Relaxed point defects in Zr6N (P-31m)

Each is one defect in a periodic cell, named by the atoms that it adds and removes. Nearby atoms may have rearranged, and its site needn't be the most stable one. Unless it was free, the lattice is the bulk crystal's, which may come from another functional.

One interstitial He atom (HeN8Zr48), relaxed in r2SCAN with the lattice free:
57
Lattice="0 0 10.3888 5.6951 9.864 0 -11.3903 0.0001 0" pbc="T T T"
N -0.001 0.027 0.006
N -2.835 4.925 0.005
N 2.824 4.93 0.006
Zr -9.532 0.018 1.301
Zr -3.844 0.005 1.284
Zr -6.625 1.613 1.284
Zr -0.928 1.609 1.291
Zr -3.771 3.32 1.301
Zr 1.918 3.336 1.291
Zr -6.701 4.922 1.293
Zr -1.001 4.937 1.291
Zr -3.76 6.544 1.293
Zr 1.903 6.544 1.301
Zr -0.932 8.264 1.284
Zr 4.755 8.28 1.293
Zr -7.549 0 3.893
Zr -1.858 0.018 3.887
Zr -4.779 1.612 3.893
Zr 0.926 1.611 3.893
Zr -7.63 3.325 3.888
Zr -1.925 3.33 3.893
Zr -4.704 4.931 3.895
Zr 0.989 4.94 3.893
Zr -1.913 6.538 3.887
Zr 3.765 6.546 3.895
Zr -4.766 8.268 3.895
Zr 0.927 8.27 3.893
N -5.699 0.006 5.189
N 0.001 0.017 5.179
N -2.844 4.929 5.179
N 2.832 4.936 5.179
Zr -6.705 4.89 6.435
Zr -3.73 6.556 6.435
Zr 4.73 8.3 6.435
Zr -9.55 0.017 6.487
Zr -3.845 0.001 6.486
Zr -6.621 1.614 6.486
Zr -0.94 1.612 6.484
Zr -9.469 3.323 6.484
Zr -3.763 3.335 6.487
Zr -0.991 4.946 6.483
Zr 1.912 6.529 6.487
Zr -0.935 8.267 6.486
He -5.699 6.582 9.009
Zr -7.554 0.019 9.084
Zr -1.847 0.004 9.08
Zr -4.76 1.607 9.084
Zr 0.938 1.626 9.087
Zr -7.624 3.343 9.08
Zr -1.919 3.312 9.087
Zr -4.654 4.831 9.108
Zr 0.97 4.943 9.087
Zr -1.931 6.535 9.08
Zr 3.652 6.552 9.108
Zr 0.913 8.257 9.084
Zr -4.706 8.363 9.108
N -5.699 0.006 10.383
